Relaxed structures from a DFT study of interstitial H in amorphous In-Zn oxide (In:Zn = 1:3)

They can include metastable forms and reference structures, such as a clean host or a free molecule. Learned potentials proposed many of the starting structures, and made any amorphous part.

A periodic cell (HIn18O81Zn54, charge +1), relaxed in r2SCAN:
154
Lattice="12.3941 0 0 0 12.3941 0 0 0 12.3941" pbc="T T T"
O 2.702 6.858 0.03
Zn 8.078 9.898 0.041
Zn 9.258 0.692 0.321
Zn 10.486 7.432 0.378
O 10.012 9.287 0.397
Zn 1.34 8.333 0.464
O 8.755 2.839 0.724
Zn 8.813 4.833 0.709
O 0.676 4.689 0.843
O 8.201 11.614 0.963
Zn 1.537 11.969 0.966
O 0.597 1.415 1.133
O 6.861 5.009 1.25
O 4.775 11.43 1.212
O 5.681 1.73 1.404
O 7.028 8.998 1.431
O 12.228 11.085 1.358
Zn 6.498 12.287 1.368
In 6.439 7.066 1.543
O 12.149 7.699 1.515
O 10.064 5.905 1.641
O 3.235 4.511 1.729
Zn 7.077 3.088 2.042
Zn 3.026 6.633 1.973
O 2.508 8.766 2
Zn 3.985 0.838 2.067
In 1.475 3.09 2.055
O 10.093 0.888 2.235
In 11.267 9.521 2.226
Zn 10.232 2.785 2.28
Zn 3.675 10.263 2.345
In 12.164 5.747 2.445
Zn 11.895 0.305 2.485
O 2.576 11.892 2.638
O 4.821 6.702 2.833
O 11.936 3.528 2.966
Zn 4.723 4.634 2.965
Zn 7.995 9.177 3.028
Zn 8.885 12.034 3.057
O 2.826 2.012 3.22
O 7.005 0.113 3.322
O 8.812 3.607 3.356
O 1.604 6.319 3.407
O 7.825 7.18 3.372
O 9.652 10.18 3.39
In 9.141 5.636 3.647
O 5.961 3.305 3.732
Zn 1.624 8.337 3.665
O 4.664 9.844 4.009
O 12.247 9.01 4.136
Zn 6.077 11.093 4.243
O 12.366 0.162 4.375
Zn 2.052 0.373 4.37
O 11.108 5.763 4.359
Zn 4.789 7.867 4.391
Zn 6.419 1.566 4.485
Zn 3.483 2.974 4.735
Zn 11.924 3.884 4.893
O 7.411 9.759 4.878
O 4.178 4.751 4.977
Zn 0.223 10.678 5.057
Zn 8.893 3.084 5.194
Zn 11.437 7.524 5.218
O 2.89 8.088 5.203
O 1.447 3.817 5.329
In 2.303 5.77 5.338
Zn 7.689 7.357 5.35
O 9.196 12.307 5.389
Zn 6.123 4.297 5.554
O 7.963 5.316 5.642
Zn 3.582 9.993 5.643
In 9.441 10.109 5.561
O 2.043 11.117 5.645
O 5.911 0.09 5.734
O 9.61 7.949 5.836
O 3.197 1.47 5.943
O 10.644 2.82 5.939
O 7.295 2.542 6.02
O 5.88 7.626 6.039
In 11.076 0.636 6.127
O 0.521 6.858 6.335
O 11.24 10.743 6.506
Zn 7.673 12.21 6.525
Zn 6.453 9.447 6.661
Zn 1.945 8.021 6.994
O 0.552 0.927 7.129
In 1.714 2.62 7.061
O 4.849 10.437 7.144
In 4.499 0.353 7.25
O 3.039 6.239 7.311
Zn 4.968 6.619 7.483
O 8.233 9.694 7.459
Zn 1.649 11.556 7.481
O 5.915 4.86 7.634
Zn 11.786 6.013 7.613
In 8.021 5.186 7.765
Zn 9.391 8.095 7.845
Zn 7.386 1.966 7.861
Zn 10.337 3.175 7.926
O 0.41 4.204 7.987
O 10.188 5.179 8.197
O 2.316 9.375 8.246
O 10.48 1.234 8.298
Zn 11.315 10.027 8.373
O 7.648 12.337 8.436
O 5.555 1.755 8.463
O 11.248 8.01 8.517
O 2.979 3.154 8.661
O 8.434 3.315 8.704
Zn 4.254 9.542 8.733
O 3.045 12.291 8.684
In 2.197 5.228 8.941
O 8.178 6.973 8.93
Zn 12.198 0.595 8.979
O 0.385 11.161 8.968
O 5.137 7.799 9.053
H 2.006 8.026 9.129
In 4.975 3.681 9.154
Zn 8.188 10.476 9.24
Zn 0.016 3.358 9.697
O 1.772 7.273 9.733
Zn 9.673 0.209 9.807
O 10.076 10.648 9.753
Zn 6.521 0.581 9.97
Zn 9.645 6.08 9.975
Zn 6.842 7.915 10.118
O 0.769 1.652 10.236
Zn 12.26 7.766 10.199
In 1.813 10.359 10.235
O 3.933 5.276 10.286
In 2.848 1.219 10.351
O 1.084 4.719 10.622
O 3.775 9.595 10.708
O 7.287 9.675 10.689
O 8.221 1.043 10.864
In 8.659 3.057 10.861
O 6.217 3.399 10.863
In 3.999 7.399 10.864
O 4.927 0.482 10.961
O 10.917 3.229 11.035
O 8.459 5.131 11.199
O 11.079 6.537 11.161
O 0.391 9.275 11.375
O 10.783 0.153 11.548
Zn 6.436 5.138 11.622
O 2.342 11.865 11.612
Zn 11.087 10.586 11.659
O 3.26 2.658 11.817
Zn 11.843 4.843 11.768
O 5.94 6.992 11.752
Zn 4.323 11.184 11.766
Zn 12.009 1.595 11.871
Zn 5.15 2.208 12.038
In 2.648 4.674 12.046

A periodic cell (HIn18O81Zn54, charge +1), relaxed in HSE06:
154
Lattice="12.3941 0 0 0 12.3941 0 0 0 12.3941" pbc="T T T"
O 2.71 6.858 0.02
Zn 8.075 9.889 0.053
Zn 9.252 0.691 0.316
Zn 10.506 7.438 0.378
O 10.026 9.293 0.4
Zn 1.343 8.328 0.469
O 8.76 2.85 0.723
Zn 8.81 4.836 0.705
O 0.678 4.698 0.848
O 8.184 11.62 0.956
Zn 1.537 11.969 0.974
O 0.603 1.42 1.131
O 6.865 5.019 1.241
O 4.776 11.408 1.204
O 5.666 1.734 1.399
O 7.054 8.961 1.439
O 12.245 11.089 1.405
Zn 6.478 12.288 1.379
In 6.428 7.057 1.537
O 12.149 7.704 1.529
O 10.073 5.903 1.63
O 3.234 4.504 1.708
In 1.464 3.097 2.041
Zn 7.067 3.1 2.04
Zn 3.027 6.629 1.967
O 2.509 8.765 2.004
Zn 3.983 0.856 2.076
O 10.086 0.887 2.233
In 11.272 9.528 2.224
Zn 10.219 2.783 2.29
In 12.171 5.75 2.443
Zn 3.679 10.266 2.359
Zn 11.889 0.317 2.492
O 2.598 11.912 2.641
O 4.823 6.703 2.825
O 11.94 3.534 2.958
Zn 4.707 4.633 2.972
Zn 8.004 9.141 3.047
Zn 8.872 12.009 3.012
O 2.799 2.034 3.215
O 7.002 0.11 3.327
O 8.816 3.63 3.359
O 1.606 6.307 3.41
O 7.825 7.151 3.38
O 9.654 10.169 3.385
In 9.162 5.643 3.622
O 5.959 3.303 3.733
Zn 1.62 8.325 3.662
O 4.666 9.848 4.02
O 12.248 9.017 4.128
O 11.11 5.774 4.339
Zn 6.083 11.096 4.27
O 12.358 0.174 4.386
Zn 2.04 0.375 4.372
Zn 4.783 7.87 4.39
Zn 6.446 1.563 4.498
Zn 3.435 2.982 4.743
Zn 11.927 3.875 4.882
O 7.417 9.759 4.877
O 4.164 4.75 4.971
Zn 0.216 10.687 5.056
Zn 8.885 3.146 5.212
Zn 11.438 7.532 5.211
O 2.888 8.085 5.205
In 2.298 5.772 5.342
O 1.444 3.826 5.357
Zn 7.697 7.325 5.354
O 9.203 12.291 5.425
Zn 6.119 4.285 5.556
Zn 3.577 9.996 5.647
In 9.44 10.112 5.554
O 2.036 11.114 5.649
O 7.981 5.294 5.663
O 5.923 0.092 5.759
O 9.607 7.959 5.829
O 10.641 2.818 5.931
O 3.191 1.474 5.952
O 7.298 2.544 6.024
O 5.888 7.61 6.034
In 11.07 0.638 6.133
O 0.513 6.852 6.332
O 11.235 10.74 6.498
Zn 7.681 12.187 6.556
Zn 6.447 9.43 6.652
Zn 1.944 8.009 6.994
O 0.549 0.936 7.124
In 1.709 2.62 7.073
O 4.848 10.434 7.145
In 4.502 0.374 7.247
O 3.032 6.233 7.305
Zn 4.965 6.61 7.484
O 8.228 9.704 7.451
Zn 1.659 11.571 7.484
O 5.917 4.854 7.647
Zn 11.792 6 7.617
In 8.015 5.179 7.778
Zn 9.382 8.092 7.833
Zn 7.38 1.986 7.868
Zn 10.345 3.184 7.913
O 0.403 4.195 8.006
O 10.179 5.187 8.19
O 10.501 1.245 8.304
O 2.306 9.362 8.257
Zn 11.321 10.037 8.363
O 5.55 1.763 8.466
O 11.234 8.025 8.515
O 7.661 12.357 8.461
O 2.983 3.195 8.625
O 8.445 3.321 8.71
Zn 4.24 9.531 8.726
O 3.056 12.321 8.671
In 2.2 5.23 8.938
O 8.173 6.966 8.92
Zn 12.213 0.589 8.973
O 0.401 11.156 8.971
O 5.129 7.794 9.056
H 1.998 8.018 9.126
In 4.961 3.683 9.155
Zn 8.193 10.474 9.238
Zn 0.062 3.346 9.725
O 1.749 7.26 9.709
O 10.078 10.667 9.738
Zn 9.66 0.228 9.796
Zn 6.522 0.61 9.98
Zn 9.647 6.077 9.964
Zn 6.834 7.912 10.116
O 0.789 1.632 10.237
Zn 12.253 7.767 10.189
In 1.807 10.336 10.238
O 3.925 5.284 10.283
In 2.853 1.182 10.373
O 1.101 4.727 10.628
O 3.761 9.577 10.707
O 7.308 9.661 10.688
O 6.195 3.406 10.849
O 8.225 1.075 10.871
In 8.695 3.066 10.861
In 4.005 7.393 10.864
O 4.924 0.471 10.963
O 10.933 3.233 11.038
O 8.465 5.122 11.191
O 11.075 6.541 11.157
O 0.391 9.27 11.372
O 10.777 0.15 11.547
Zn 6.447 5.134 11.618
Zn 11.058 10.578 11.621
O 2.337 11.841 11.61
O 3.259 2.665 11.777
Zn 11.856 4.854 11.762
O 5.932 6.986 11.752
Zn 4.321 11.168 11.765
Zn 12.014 1.578 11.865
Zn 5.143 2.211 12.029
In 2.656 4.677 12.038

A periodic cell (In18O81Zn54), relaxed in r2SCAN:
153
Lattice="12.3941 0 0 0 12.3941 0 0 0 12.3941" pbc="T T T"
O 2.691 6.858 0.012
Zn 8.116 9.901 0.029
Zn 9.266 0.688 0.323
Zn 10.541 7.437 0.357
O 10.044 9.284 0.39
Zn 1.362 8.353 0.473
O 8.747 2.846 0.737
Zn 8.829 4.847 0.712
O 0.692 4.69 0.87
Zn 1.554 11.955 0.917
O 8.214 11.611 0.966
O 0.609 1.408 1.132
O 6.876 5.026 1.225
O 4.794 11.398 1.204
O 5.688 1.72 1.398
O 7.069 8.994 1.415
O 12.258 11.076 1.361
Zn 6.502 12.266 1.376
In 6.439 7.079 1.502
O 12.173 7.704 1.52
O 10.105 5.904 1.632
O 3.259 4.521 1.74
Zn 3.994 0.863 2.049
Zn 7.09 3.1 2.018
Zn 3.039 6.653 1.968
O 2.523 8.777 2.014
In 1.483 3.083 2.059
O 10.109 0.889 2.232
In 11.298 9.516 2.237
Zn 10.254 2.783 2.311
Zn 3.687 10.282 2.389
Zn 11.915 0.295 2.479
In 12.207 5.763 2.467
O 2.595 11.93 2.589
O 4.845 6.723 2.809
O 11.962 3.528 2.995
Zn 4.747 4.66 2.977
Zn 8.005 9.179 3.03
Zn 8.897 12.034 3.063
O 2.832 2.032 3.239
O 7.015 0.109 3.323
O 8.861 3.647 3.364
O 1.634 6.329 3.422
O 7.852 7.183 3.371
O 9.676 10.179 3.382
In 9.203 5.672 3.64
O 6.013 3.331 3.705
Zn 1.688 8.349 3.717
O 4.638 9.873 4.072
O 12.287 9.011 4.15
Zn 6.052 11.112 4.27
O 12.377 0.166 4.366
Zn 2.085 0.376 4.352
O 11.162 5.792 4.385
Zn 4.804 7.89 4.376
Zn 6.452 1.591 4.466
Zn 3.437 3.043 4.749
Zn 11.978 3.903 4.919
O 7.435 9.789 4.862
O 4.221 4.782 4.975
Zn 0.266 10.685 5.071
Zn 8.921 3.162 5.215
O 2.961 8.024 5.211
Zn 11.516 7.543 5.281
O 1.493 3.879 5.381
In 2.348 5.875 5.394
Zn 7.731 7.338 5.351
O 9.22 12.306 5.383
Zn 6.146 4.302 5.548
In 9.471 10.106 5.552
O 2.09 11.152 5.587
O 5.942 0.134 5.728
O 8.013 5.304 5.658
O 9.647 7.947 5.833
Zn 3.518 9.871 5.794
O 3.225 1.515 5.945
O 10.673 2.836 5.944
O 7.325 2.561 6.01
O 5.929 7.619 6.024
In 11.097 0.641 6.117
O 0.573 6.883 6.447
O 11.262 10.74 6.503
Zn 7.693 12.207 6.515
Zn 6.489 9.443 6.633
O 0.572 0.911 7.117
In 1.734 2.608 7.082
O 4.934 10.472 7.143
In 4.517 0.37 7.229
O 3.106 6.148 7.36
O 8.266 9.695 7.446
Zn 5.002 6.614 7.456
Zn 1.693 11.519 7.465
O 5.948 4.852 7.64
Zn 11.8 5.979 7.631
Zn 1.887 7.849 7.61
Zn 7.416 1.969 7.846
In 8.044 5.185 7.787
Zn 9.408 8.092 7.846
Zn 10.373 3.173 7.932
O 0.392 4.147 8.018
O 2.433 9.601 8.075
O 10.201 5.176 8.217
O 10.508 1.232 8.302
Zn 11.328 10.008 8.374
O 7.68 12.34 8.429
O 5.59 1.76 8.458
O 11.246 8.009 8.544
O 3.056 12.363 8.65
O 2.988 3.125 8.7
O 8.462 3.306 8.71
Zn 4.326 9.569 8.721
O 8.189 6.979 8.939
Zn 12.229 0.563 8.962
In 2.189 5.184 8.992
O 5.152 7.796 9.022
O 0.395 11.134 8.967
In 4.99 3.675 9.144
Zn 8.206 10.471 9.228
O 1.802 7.248 9.557
Zn 0.002 3.313 9.727
O 10.088 10.652 9.747
Zn 9.692 0.212 9.809
Zn 6.538 0.574 9.956
Zn 9.669 6.113 9.989
Zn 6.819 7.914 10.131
O 0.766 1.613 10.25
Zn 0 7.684 10.17
In 1.85 10.269 10.163
O 3.954 5.233 10.318
In 2.852 1.204 10.356
O 1.098 4.632 10.672
O 3.815 9.581 10.68
O 7.312 9.671 10.682
In 3.908 7.382 10.764
O 8.234 1.044 10.866
In 8.656 3.063 10.87
O 6.235 3.398 10.863
O 4.948 0.465 10.954
O 10.912 3.212 11.072
O 8.472 5.143 11.197
O 11.13 6.523 11.154
O 0.423 9.248 11.358
O 10.786 0.13 11.559
Zn 6.43 5.154 11.602
Zn 11.12 10.56 11.627
O 2.349 11.813 11.564
O 5.895 6.996 11.724
Zn 11.856 4.824 11.794
Zn 4.324 11.166 11.764
Zn 12.008 1.57 11.881
O 3.264 2.616 11.862
Zn 5.169 2.19 12.023
In 2.678 4.656 12.072

A periodic cell (HIn18O81Zn54, charge -1), relaxed in r2SCAN:
154
Lattice="12.3941 0 0 0 12.3941 0 0 0 12.3941" pbc="T T T"
O 11.041 3.287 0.23
Zn 9.216 0.832 0.349
Zn 10.464 7.381 0.374
Zn 1.36 8.281 0.447
O 10.038 9.262 0.374
O 8.326 2.659 0.488
Zn 9.372 4.367 0.49
O 0.939 4.869 0.944
O 8.252 11.65 0.901
Zn 1.584 11.936 0.935
O 0.745 1.374 1.229
O 4.811 11.324 1.169
O 12.221 11.078 1.263
Zn 6.514 12.235 1.324
O 5.618 1.64 1.385
O 6.648 5.004 1.364
O 7.088 9.048 1.392
In 6.534 7.106 1.542
O 12.147 7.673 1.495
O 10.076 5.819 1.567
O 3.415 4.531 1.681
Zn 7.097 3.062 1.95
In 1.638 3.13 2.025
Zn 3.06 6.616 1.953
O 2.489 8.744 1.993
Zn 3.991 0.794 2.073
O 10.168 0.952 2.226
Zn 10.661 2.813 2.205
In 11.317 9.499 2.207
Zn 3.69 10.214 2.335
Zn 11.951 0.273 2.481
In 12.237 5.764 2.502
O 2.61 11.864 2.619
Zn 4.956 4.72 2.831
O 4.866 6.817 2.779
Zn 8.056 9.237 2.987
O 12.221 3.588 3.084
Zn 8.959 12.098 3.058
O 2.898 2.005 3.244
O 9.038 3.518 3.193
O 7.052 0.09 3.266
O 7.927 7.213 3.3
O 1.688 6.335 3.421
O 9.714 10.214 3.356
In 9.152 5.565 3.512
O 6.096 3.312 3.647
Zn 1.685 8.328 3.725
O 4.643 9.863 4.025
O 12.283 9.011 4.118
Zn 6.049 11.101 4.161
O 11.095 5.762 4.33
O 0.012 0.14 4.363
Zn 2.1 0.382 4.366
Zn 6.419 1.575 4.379
Zn 4.813 7.888 4.377
Zn 3.474 3.077 4.716
O 7.443 9.829 4.831
O 4.293 4.803 4.89
Zn 9.031 2.947 5.022
Zn 12.033 3.961 4.997
Zn 0.271 10.661 5.07
Zn 11.455 7.492 5.24
O 2.975 8.049 5.221
Zn 7.742 7.35 5.27
O 9.24 12.327 5.29
O 1.581 3.892 5.391
In 2.402 5.877 5.387
Zn 6.189 4.3 5.453
O 7.979 5.32 5.513
In 9.48 10.11 5.534
O 5.849 0.132 5.609
O 2.084 11.137 5.63
Zn 3.543 9.896 5.724
O 9.618 7.964 5.778
O 3.222 1.524 5.921
O 7.419 2.499 5.895
O 10.719 2.823 5.947
O 5.957 7.646 6.004
In 11.115 0.632 6.119
O 0.553 6.859 6.288
Zn 7.644 12.222 6.311
O 11.254 10.766 6.489
Zn 6.486 9.479 6.609
O 0.584 0.892 7.141
In 1.745 2.591 7.068
O 4.891 10.459 7.123
In 4.502 0.363 7.188
O 3.133 6.174 7.375
Zn 5.027 6.631 7.437
O 8.257 9.682 7.424
Zn 1.794 7.842 7.5
Zn 1.674 11.5 7.499
O 5.972 4.862 7.559
In 8.094 5.167 7.628
Zn 7.426 1.909 7.728
Zn 11.931 6.098 7.795
Zn 9.327 8.056 7.798
Zn 10.416 3.165 7.998
O 0.448 4.064 7.975
O 10.217 5.234 8.096
O 10.451 1.128 8.212
O 2.378 9.497 8.201
O 7.486 12.26 8.219
O 5.583 1.806 8.366
Zn 11.266 10.098 8.391
O 11.08 8.164 8.522
O 8.393 3.303 8.608
O 3.059 12.351 8.639
O 2.996 3.078 8.735
Zn 4.297 9.533 8.703
O 8.187 6.885 8.914
Zn 12.201 0.608 8.974
In 4.973 3.726 9.049
In 2.147 5.133 8.961
O 0.99 6.861 9.049
O 5.221 7.811 9.018
O 0.379 11.166 8.996
Zn 8.211 10.559 9.164
Zn 12.346 3.337 9.737
Zn 9.731 0.271 9.835
Zn 6.395 0.445 9.771
O 10.06 10.725 9.812
H 10.744 3.28 9.885
Zn 9.664 5.921 9.934
Zn 6.962 7.931 10.052
O 3.914 5.33 10.24
Zn 12.112 7.769 10.17
In 1.819 10.253 10.191
In 2.793 1.223 10.333
O 0.692 1.628 10.323
O 7.322 9.708 10.621
O 8.091 0.918 10.652
In 8.143 2.946 10.715
O 1.113 4.528 10.712
O 3.822 9.549 10.686
O 4.894 0.466 10.898
O 6.053 3.462 10.861
In 4.204 7.41 10.88
O 8.509 4.958 11.197
O 11.051 6.428 11.177
O 0.437 9.166 11.338
O 10.741 0.273 11.589
O 2.339 11.8 11.558
O 6.11 7.006 11.721
Zn 11.04 10.68 11.717
Zn 4.312 11.168 11.735
Zn 6.555 5.12 11.789
O 3.21 2.607 11.871
Zn 12.005 4.861 11.924
Zn 12.034 1.638 12.041
Zn 5.091 2.141 12.031
In 2.763 4.683 12.034
O 2.785 6.899 12.325
Zn 8.119 9.937 12.369

A periodic cell (HIn18O81Zn54, charge -1), relaxed in HSE06:
154
Lattice="12.3941 0 0 0 12.3941 0 0 0 12.3941" pbc="T T T"
O 11.04 3.307 0.235
Zn 9.193 0.853 0.359
Zn 10.492 7.396 0.365
O 10.047 9.275 0.381
O 8.318 2.684 0.483
Zn 9.374 4.387 0.471
Zn 1.382 8.259 0.451
O 8.241 11.656 0.893
Zn 1.569 11.939 0.927
O 0.945 4.875 0.952
O 0.745 1.386 1.227
O 4.813 11.303 1.161
O 12.205 11.089 1.266
Zn 6.501 12.228 1.338
O 5.606 1.637 1.375
O 6.637 5.014 1.358
O 7.108 9.015 1.405
In 6.52 7.098 1.547
O 12.152 7.681 1.51
O 10.084 5.832 1.558
O 3.41 4.506 1.671
Zn 7.078 3.075 1.94
In 1.625 3.137 2.027
Zn 3.065 6.598 1.957
O 2.498 8.737 1.997
Zn 3.981 0.808 2.072
O 10.158 0.962 2.234
Zn 10.65 2.825 2.204
In 11.328 9.507 2.204
Zn 3.693 10.217 2.343
Zn 11.942 0.288 2.479
In 12.245 5.77 2.499
O 2.613 11.872 2.605
Zn 4.944 4.713 2.837
O 4.868 6.811 2.781
Zn 8.072 9.205 3.003
O 12.222 3.598 3.077
Zn 8.957 12.085 3.05
O 2.876 2.013 3.24
O 9.044 3.547 3.199
O 7.049 0.079 3.271
O 7.92 7.186 3.309
O 1.691 6.321 3.426
O 9.724 10.201 3.357
In 9.172 5.578 3.488
O 6.092 3.302 3.649
Zn 1.686 8.314 3.722
O 4.642 9.863 4.034
O 12.289 9.021 4.109
Zn 6.055 11.095 4.191
O 11.097 5.775 4.308
O 0.005 0.145 4.363
Zn 2.088 0.376 4.359
Zn 6.444 1.567 4.386
Zn 4.808 7.887 4.382
Zn 3.45 3.077 4.718
O 7.451 9.825 4.834
O 4.287 4.797 4.89
Zn 9.027 3.001 5.037
Zn 12.036 3.955 4.987
Zn 0.261 10.669 5.074
Zn 11.459 7.5 5.229
O 2.974 8.04 5.224
Zn 7.752 7.323 5.277
O 9.248 12.31 5.304
O 1.581 3.895 5.407
In 2.402 5.873 5.389
Zn 6.191 4.292 5.452
O 7.992 5.299 5.535
In 9.481 10.11 5.534
O 5.859 0.131 5.628
O 2.078 11.132 5.633
Zn 3.539 9.895 5.727
O 9.62 7.972 5.774
O 3.223 1.524 5.924
O 7.424 2.493 5.897
O 10.722 2.819 5.938
O 5.966 7.631 6.004
In 11.112 0.635 6.12
O 0.549 6.846 6.275
Zn 7.655 12.213 6.329
O 11.246 10.774 6.488
Zn 6.488 9.46 6.61
O 0.583 0.899 7.13
In 1.749 2.584 7.068
O 4.893 10.451 7.128
In 4.505 0.378 7.182
O 3.129 6.165 7.371
Zn 5.026 6.619 7.442
O 8.261 9.688 7.42
Zn 1.787 7.824 7.503
Zn 1.683 11.502 7.504
O 5.973 4.852 7.576
In 8.087 5.165 7.64
Zn 7.415 1.927 7.735
Zn 11.955 6.038 7.774
Zn 9.341 8.056 7.795
Zn 10.419 3.17 7.996
O 0.453 4.048 7.977
O 10.213 5.236 8.085
O 10.472 1.142 8.214
O 2.37 9.484 8.209
O 7.504 12.28 8.232
O 5.575 1.809 8.368
Zn 11.263 10.126 8.401
O 11.078 8.201 8.536
O 8.395 3.313 8.615
O 3.067 12.378 8.622
O 3 3.101 8.707
Zn 4.287 9.519 8.7
O 8.19 6.881 8.899
Zn 12.217 0.605 8.967
In 2.155 5.126 8.961
O 0.974 6.824 9.025
O 5.213 7.8 9.025
O 0.397 11.166 9.005
In 4.964 3.723 9.051
Zn 8.22 10.557 9.164
Zn 12.378 3.329 9.742
Zn 9.71 0.313 9.829
Zn 6.391 0.46 9.771
O 10.058 10.772 9.817
H 10.757 3.299 9.901
Zn 9.671 5.915 9.922
Zn 6.957 7.922 10.048
O 3.909 5.33 10.238
Zn 12.116 7.755 10.15
In 1.816 10.231 10.195
In 2.79 1.195 10.339
O 0.702 1.619 10.325
O 7.341 9.693 10.616
O 8.076 0.954 10.653
In 8.128 2.967 10.715
O 1.125 4.536 10.718
O 3.814 9.529 10.686
O 4.885 0.451 10.891
O 6.047 3.47 10.851
In 4.207 7.401 10.884
O 8.501 4.965 11.185
O 11.048 6.428 11.173
O 0.494 9.107 11.326
O 2.334 11.784 11.549
O 10.715 0.316 11.593
O 6.1 7.009 11.726
Zn 10.959 10.735 11.736
Zn 4.304 11.154 11.732
O 3.218 2.609 11.827
Zn 6.552 5.126 11.788
Zn 12.017 4.873 11.926
Zn 12.026 1.657 12.042
Zn 5.088 2.13 12.015
In 2.768 4.674 12.03
O 2.814 6.875 12.332
Zn 8.102 9.929 12.381

A periodic cell (In18O81Zn54), relaxed in r2SCAN:
153
Lattice="12.3941 0 0 0 12.3941 0 0 0 12.3941" pbc="T T T"
Zn 8.098 9.941 0.013
Zn 9.196 0.8 0.364
Zn 9.662 4.267 0.365
Zn 10.443 7.405 0.397
O 10.017 9.276 0.401
Zn 1.347 8.327 0.472
O 8.521 2.7 0.568
O 0.799 4.762 0.906
Zn 1.572 11.954 0.945
O 8.237 11.642 0.964
O 0.659 1.405 1.211
O 4.793 11.37 1.22
O 12.227 11.065 1.282
O 5.668 1.686 1.409
O 6.58 4.992 1.407
O 7.064 9.037 1.417
Zn 6.505 12.252 1.371
O 10.159 5.723 1.505
O 12.129 7.683 1.502
In 6.483 7.103 1.56
O 3.328 4.544 1.716
In 1.592 3.113 2.035
Zn 7.147 3.107 1.982
Zn 3.048 6.655 1.975
O 2.474 8.767 2.019
Zn 4.003 0.835 2.094
In 11.293 9.508 2.232
O 10.149 0.909 2.271
Zn 3.66 10.253 2.377
Zn 11.949 0.235 2.483
In 12.239 5.768 2.484
O 2.585 11.91 2.629
Zn 10.532 2.662 2.747
Zn 4.915 4.696 2.842
O 4.835 6.81 2.815
Zn 8.015 9.232 3.017
O 12.152 3.566 3.102
Zn 8.913 12.059 3.091
O 7.023 0.096 3.311
O 2.873 2.032 3.259
O 8.913 3.536 3.305
O 7.915 7.191 3.311
In 9.154 5.579 3.418
O 1.66 6.337 3.427
O 9.687 10.199 3.387
O 6.064 3.328 3.697
Zn 1.665 8.344 3.748
O 12.262 9.022 4.134
O 4.618 9.864 4.053
Zn 6.022 11.107 4.211
O 11.065 5.787 4.298
O 12.376 0.161 4.368
Zn 2.076 0.387 4.393
Zn 6.403 1.591 4.408
Zn 4.798 7.891 4.408
Zn 3.434 3.076 4.763
O 7.41 9.814 4.84
O 4.238 4.804 4.92
Zn 12.016 4.045 5.027
Zn 0.231 10.683 5.086
Zn 8.881 3.224 5.233
Zn 11.423 7.513 5.23
O 2.947 8.05 5.245
Zn 7.752 7.284 5.296
O 9.207 12.327 5.33
In 2.381 5.887 5.398
O 1.516 3.921 5.49
Zn 6.116 4.289 5.523
O 5.822 0.14 5.645
O 8.01 5.24 5.586
In 9.43 10.122 5.564
O 2.057 11.124 5.629
O 9.588 7.963 5.808
Zn 3.528 9.904 5.751
O 3.173 1.519 5.942
O 10.672 2.859 5.877
O 7.323 2.487 5.99
O 5.965 7.608 6.016
In 11.065 0.664 6.12
O 0.511 6.863 6.297
Zn 7.617 12.304 6.36
O 11.213 10.791 6.496
Zn 6.461 9.462 6.611
O 0.545 0.838 7.111
In 1.679 2.552 7.115
O 4.881 10.459 7.145
In 4.486 0.391 7.218
O 3.108 6.201 7.389
O 8.216 9.709 7.446
Zn 5.016 6.632 7.472
Zn 1.794 7.856 7.489
Zn 1.666 11.475 7.501
O 5.958 4.862 7.605
In 8.073 5.172 7.719
Zn 7.426 1.96 7.84
Zn 11.821 6.298 7.836
Zn 9.271 8.092 7.821
Zn 10.582 3.276 7.891
O 0.221 3.844 8.102
O 10.223 5.267 8.182
O 2.377 9.499 8.219
O 10.501 1.286 8.31
O 7.538 12.318 8.279
O 5.561 1.809 8.437
Zn 11.238 10.138 8.378
O 11.05 8.196 8.509
O 2.969 3.15 8.689
O 8.483 3.321 8.665
Zn 4.298 9.533 8.725
O 3.032 12.369 8.65
In 2.123 5.15 8.942
O 8.159 6.919 8.949
Zn 12.22 0.594 8.968
O 0.951 6.875 9.044
O 5.207 7.812 9.046
O 0.376 11.15 9.006
In 4.957 3.734 9.111
Zn 8.194 10.577 9.193
Zn 6.418 0.461 9.829
O 10.05 10.76 9.804
Zn 9.723 0.31 9.851
Zn 12.374 3.279 9.929
Zn 9.617 5.984 9.99
Zn 6.928 7.957 10.098
Zn 12.117 7.88 10.153
In 1.833 10.279 10.206
O 3.918 5.338 10.255
In 2.82 1.19 10.378
O 0.727 1.551 10.351
O 8.101 0.95 10.737
O 1.205 4.578 10.704
O 3.819 9.546 10.714
O 7.309 9.733 10.655
In 8.239 2.981 10.762
O 4.908 0.443 10.94
O 6.113 3.461 10.888
In 4.183 7.404 10.906
O 11.034 6.568 11.151
O 8.52 5.007 11.266
O 11.005 3.355 11.447
O 0.429 9.219 11.363
O 10.72 0.24 11.626
O 2.359 11.793 11.597
Zn 11.043 10.666 11.719
Zn 6.587 5.123 11.831
Zn 12.081 5.085 11.782
O 6.087 7.006 11.754
Zn 4.329 11.145 11.782
O 3.256 2.608 11.868
Zn 11.987 1.619 12.025
Zn 5.141 2.139 12.041
In 2.794 4.676 12.056
O 2.749 6.899 12.355
